Relaxed crystal structures

CsDyZnTe3 (Cmcm), relaxed in r2SCAN+rVV10:
{"group": "Cmcm", "cell": {"a": 4.376, "b": 16.74, "c": 11.604}, "sites": [["Cs", "4c", 0, 0.2556, 0.25], ["Dy", "4a", 0, 0, 0], ["Zn", "4c", 0, 0.5402, 0.25], ["Te", "4c", 0, 0.9419, 0.25], ["Te", "8f", 0, 0.377, 0.557]]}

ZnP2 (P43212), relaxed in r2SCAN+rVV10:
{"group": "P4_32_12", "cell": {"a": 5.041, "c": 18.374}, "sites": [["Zn", "8b", 0.1368, 0.3461, 0.1993], ["P", "8b", 0.0078, 0.0183, 0.374], ["P", "8b", 0.1806, 0.697, 0.4412]]}

ZnS (P63mc), relaxed in r2SCAN+rVV10:
{"group": "P6_3mc", "cell": {"a": 3.795, "c": 24.819}, "sites": [["Zn", "2a", 0, 0, 0], ["Zn", "2b", "1/3", "2/3", 0.1249], ["Zn", "2b", "1/3", "2/3", 0.3751], ["Zn", "2b", "1/3", "2/3", 0.75], ["S", "2a", 0, 0, 0.0937], ["S", "2b", "1/3", "2/3", 0.2185], ["S", "2b", "1/3", "2/3", 0.4688], ["S", "2b", "1/3", "2/3", 0.8438]]}
